Relaxed crystal structures

Ni5B3 (P4/mmm), relaxed in r2SCAN:
{"group": "P4/mmm", "cell": {"a": 3.347, "c": 6.455}, "sites": [["Ni", "1a", 0, 0, 0], ["Ni", "4i", 0, 0.5, 0.3082], ["B", "1b", 0, 0, 0.5], ["B", "2h", 0.5, 0.5, 0.1313]]}

Ni5B3 (P-1), relaxed in r2SCAN:
{"group": "P-1", "cell": {"a": 4.059, "b": 4.007, "c": 8.726, "alpha": 95.6, "beta": 82.24, "gamma": 75.21}, "sites": [["Ni", "2i", 0.3082, 0.2873, 0.9836], ["Ni", "2i", 0.7595, 0.2289, 0.1854], ["Ni", "2i", 0.1478, 0.6338, 0.2474], ["Ni", "2i", 0.95, 0.246, 0.4352], ["Ni", "2i", 0.5694, 0.8259, 0.3737], ["B", "2i", 0.8465, 0.1568, 0.9504], ["B", "2i", 0.2903, 0.0896, 0.2161], ["B", "2i", 0.4273, 0.3683, 0.4088]]}

Ni5B3 (Pnma), relaxed in r2SCAN:
{"group": "Pnma", "cell": {"a": 5.462, "b": 12.23, "c": 4.105}, "sites": [["Ni", "8d", 0.1767, 0.0348, 0.3655], ["Ni", "8d", 0.0292, 0.1389, 0.8796], ["Ni", "4c", 0.1668, 0.25, 0.3732], ["B", "8d", 0.8834, 0.1258, 0.4127], ["B", "4c", 0.8135, 0.25, 0.6275]]}

Ni5B3 (Pnma), relaxed in r2SCAN:
{"group": "Pnma", "cell": {"a": 5.39, "b": 12.283, "c": 4.204}, "sites": [["Ni", "8d", 0.1826, 0.0564, 0.3599], ["Ni", "8d", 0.3275, 0.1532, 0.8528], ["Ni", "4c", 0.4755, 0.25, 0.3639], ["B", "8d", 0.0328, 0.0599, 0.9031], ["B", "4c", 0.6338, 0.25, 0.9463]]}

Ni5B3 (P4/ncc), relaxed in r2SCAN:
{"group": "P4/ncc", "origin": 2, "cell": {"a": 7.753, "c": 4.553}, "sites": [["Ni", "4b", 0.75, 0.25, 0], ["Ni", "16g", 0.0418, 0.1586, 0.1236], ["B", "4c", 0.25, 0.25, 0.3861], ["B", "8f", 0.402, 0.598, 0.25]]}

Ni5B3 (C2), relaxed in r2SCAN:
{"group": "C2", "cell": {"a": 6.395, "b": 4.909, "c": 17.19, "beta": 89.27}, "sites": [["Ni", "4c", 0.1948, 0.663, 0.0163], ["Ni", "4c", 0.4817, 0.8323, 0.1027], ["Ni", "4c", 0.8868, 0.8401, 0.1153], ["Ni", "4c", 0.1779, 0.0133, 0.2013], ["Ni", "4c", 0.5761, 0.0032, 0.233], ["Ni", "4c", 0.786, 0.3466, 0.3265], ["Ni", "4c", 0.3841, 0.3462, 0.2963], ["Ni", "4c", 0.5909, 1.0075, 0.3906], ["Ni", "4c", 0.9943, 1.0064, 0.421], ["Ni", "4c", 0.7986, 0.3451, 0.4852], ["B", "2a", 0, 0.0127, 0], ["B", "4c", 0.1838, 1.0083, 0.0837], ["B", "4c", 0.1835, 0.6652, 0.134], ["B", "4c", 0.3751, 0.6697, 0.2177], ["B", "4c", 0.5848, 0.677, 0.3129], ["B", "4c", 0.7924, 0.6747, 0.4061], ["B", "2b", 0, 0.6769, 0.5]]}

Ni5B3 (C2/c), relaxed in r2SCAN:
{"group": "C2/c", "cell": {"a": 4.917, "b": 6.361, "c": 17.576, "beta": 99.83}, "sites": [["Ni", "4e", 0, 0.2185, 0.25], ["Ni", "4e", 0, 0.8098, 0.25], ["Ni", "8f", 0.2641, 0.0169, 0.1583], ["Ni", "8f", 0.7485, 0.1146, 0.1243], ["Ni", "8f", 0.3486, 0.9049, 0.0322], ["Ni", "8f", 0.8692, 0.8051, 0.0618], ["B", "8f", 0.1572, 0.5122, 0.2242], ["B", "8f", 0.0918, 0.3165, 0.1388], ["B", "8f", 0.0288, 0.1054, 0.0469]]}

Ni5B3 (P4/ncc), relaxed in r2SCAN:
{"group": "P4/ncc", "origin": 2, "cell": {"a": 5.046, "c": 11.521}, "sites": [["Ni", "4c", 0.25, 0.25, 0.2812], ["Ni", "16g", 0.4312, 0.5974, 0.412], ["B", "4c", 0.25, 0.25, 0.4769], ["B", "8f", 0.3754, 0.6246, 0.25]]}

Ni5B3 (P4/ncc), relaxed in r2SCAN:
{"group": "P4/ncc", "origin": 2, "cell": {"a": 5.178, "c": 10.071}, "sites": [["Ni", "4c", 0.25, 0.25, 0.2671], ["Ni", "16g", 0.5912, 0.4347, 0.3966], ["B", "4c", 0.25, 0.25, 0.4871], ["B", "8f", 0.3728, 0.6272, 0.25]]}

Ni5B3 (Cmcm), relaxed in r2SCAN:
{"group": "Cmcm", "cell": {"a": 3.003, "b": 7.503, "c": 12.125}, "sites": [["Ni", "4c", 0, 0.8431, 0.25], ["Ni", "8f", 0, 0.5616, 0.14], ["Ni", "8f", 0, 0.8567, 0.0365], ["B", "4c", 0, 0.1277, 0.25], ["B", "8f", 0, 0.2617, 0.1234]]}

Ni5B3 (C2/m), relaxed in r2SCAN:
{"group": "C2/m", "cell": {"a": 7.515, "b": 2.987, "c": 12.251, "beta": 96.68}, "sites": [["Ni", "4i", 0.6491, 0, 0.0529], ["Ni", "4i", 0.3758, 0, 0.1558], ["Ni", "4i", 0.1036, 0, 0.2272], ["Ni", "4i", 0.8274, 0, 0.3319], ["Ni", "4i", 0.1324, 0, 0.4423], ["B", "4i", 0.9484, 0, 0.0649], ["B", "4i", 0.5245, 0, 0.3138], ["B", "4i", 0.4178, 0, 0.4399]]}

Ni5B3 (Amm2), relaxed in r2SCAN:
{"group": "Amm2", "cell": {"a": 12.365, "b": 2.936, "c": 7.529}, "sites": [["Ni", "2a", 0, 0, 0.43], ["Ni", "4c", 0.0989, 0, 0.143], ["Ni", "4c", 0.1688, 0, 0.859], ["Ni", "4c", 0.2735, 0, 0.5637], ["Ni", "4c", 0.3838, 0, 0.8476], ["Ni", "2b", 0.5, 0, 0.5573], ["B", "2a", 0, 0, 0.7342], ["B", "4c", 0.2569, 0, 0.2643], ["B", "4c", 0.3816, 0, 0.1347], ["B", "2b", 0.5, 0, 0.2722]]}

Ni5B3 (P-1), relaxed in r2SCAN:
{"group": "P-1", "cell": {"a": 4.059, "b": 4.005, "c": 17.466, "alpha": 95.51, "beta": 82.38, "gamma": 75.09}, "sites": [["Ni", "2i", 0.5991, 0.006, 0.0626], ["Ni", "2i", 0.2113, 0.601, 0.0314], ["Ni", "2i", 0.0472, 0.9461, 0.1637], ["Ni", "2i", 0.6629, 0.5219, 0.1479], ["Ni", "2i", 0.1141, 0.4625, 0.2484], ["Ni", "2i", 0.5027, 0.8686, 0.2796], ["Ni", "2i", 0.3056, 0.4806, 0.373], ["Ni", "2i", 0.9248, 0.059, 0.3428], ["Ni", "2i", 0.4054, 0.9878, 0.438], ["Ni", "2i", 0.7886, 0.409, 0.4682], ["B", "2i", 0.0657, 0.1456, 0.0492], ["B", "2i", 0.5089, 0.0767, 0.1805], ["B", "2i", 0.2023, 0.3913, 0.131], ["B", "2i", 0.6455, 0.3235, 0.264], ["B", "2i", 0.7825, 0.6018, 0.3601], ["B", "2i", 0.9295, 0.8656, 0.4526]]}

Ni5B3 (C2/m), relaxed in r2SCAN:
{"group": "C2/m", "cell": {"a": 9.342, "b": 2.941, "c": 10.367, "beta": 106.99}, "sites": [["Ni", "4i", 0.0262, 0, 0.2359], ["Ni", "4i", 0.1369, 0, 0.0006], ["Ni", "4i", 0.2557, 0, 0.8007], ["Ni", "4i", 0.3081, 0, 0.5902], ["Ni", "4i", 0.4127, 0, 0.384], ["B", "4i", 0.0802, 0, 0.4644], ["B", "4i", 0.3649, 0, 0.1581], ["B", "4i", 0.4733, 0, 0.9076]]}
